Relaxed point defects in SrKBi2O6 (Pmc21)

Each is one defect in a periodic cell, named by the atoms that it adds and removes. Nearby atoms may have rearranged, and its site needn't be the most stable one. Unless it was free, the lattice is the bulk crystal's, which may come from another functional.

One O vacancy (Bi16K8O47Sr8), relaxed in r2SCAN:
79
Lattice="0 11.9137 0 -8.4657 -5.9568 5.9718 -16.9314 0 23.8873" pbc="T T T"
O -1.674 2.792 1.658
O -1.7 8.721 1.681
O -4.233 4.193 3.02
K -4.233 10.468 5.76
K -4.233 4.54 5.878
Bi -6.328 1.464 5.988
O -4.233 1.865 5.961
Bi -6.362 7.427 5.993
Sr -8.429 -1.516 6.196
Sr -8.448 4.453 6.175
O -6.173 -0.211 7.195
O -6.271 5.727 7.24
O -6.751 2.783 7.619
O -6.85 8.686 7.589
O -8.359 -1.118 8.885
O -8.465 4.814 8.883
Bi -10.576 -1.513 8.98
Bi -10.587 4.454 8.974
Sr -8.442 1.45 9.149
Sr -8.47 7.422 9.174
O -10.659 0.2 10.241
O -10.675 6.196 10.225
O -10.157 -2.846 10.627
O -10.19 3.114 10.633
O -8.452 1.048 11.782
O -8.487 6.995 11.892
Bi -10.57 1.47 11.965
O -12.699 1.793 12.044
Bi -10.603 7.421 11.96
O -10.66 -0.229 13.212
O -10.758 5.746 13.166
O -10.081 2.729 13.561
O -10.18 8.74 13.591
K -12.699 1.304 14.836
K -12.699 7.48 14.802
O -12.699 -1.739 14.996
Bi -14.811 -1.504 14.963
Bi -14.746 4.431 14.972
Bi -10.651 4.431 14.972
O -14.738 0.231 16.227
O -14.635 6.26 16.223
O -15.236 -2.806 16.643
O -15.326 3.085 16.678
Bi -14.832 1.478 17.944
Bi -14.8 7.443 17.925
K -12.699 10.495 17.865
Sr -16.968 -1.516 18.14
Sr -16.949 4.453 18.119
O -14.763 -0.232 19.21
O -14.76 5.746 19.184
O -15.231 2.764 19.597
O -15.257 8.749 19.573
O -17.038 -1.118 20.828
O -16.932 4.814 20.827
Bi -19.052 4.453 20.935
Sr -16.955 1.45 21.093
Sr -16.928 7.422 21.118
O -19.228 0.303 22.195
O -19.125 6.187 22.199
O -18.536 -2.872 22.65
O -18.627 3.151 22.615
O -16.945 1.048 23.726
O -16.91 6.995 23.835
O -21.164 -4.165 23.901
K -21.164 -1.434 23.941
Bi -19.063 1.486 23.897
Bi -19.03 7.435 23.916
O -21.164 1.845 24.05
O -19.103 -0.211 25.155
O -19.099 5.725 25.182
K -21.164 1.463 26.81
K -21.164 7.373 26.796
O -21.164 -1.782 26.869
Bi -23.276 -1.503 26.889
Bi -23.286 4.444 26.895
O -23.188 0.239 28.14
O -23.203 6.157 28.156
O -23.673 -2.843 28.549
O -23.705 3.111 28.542
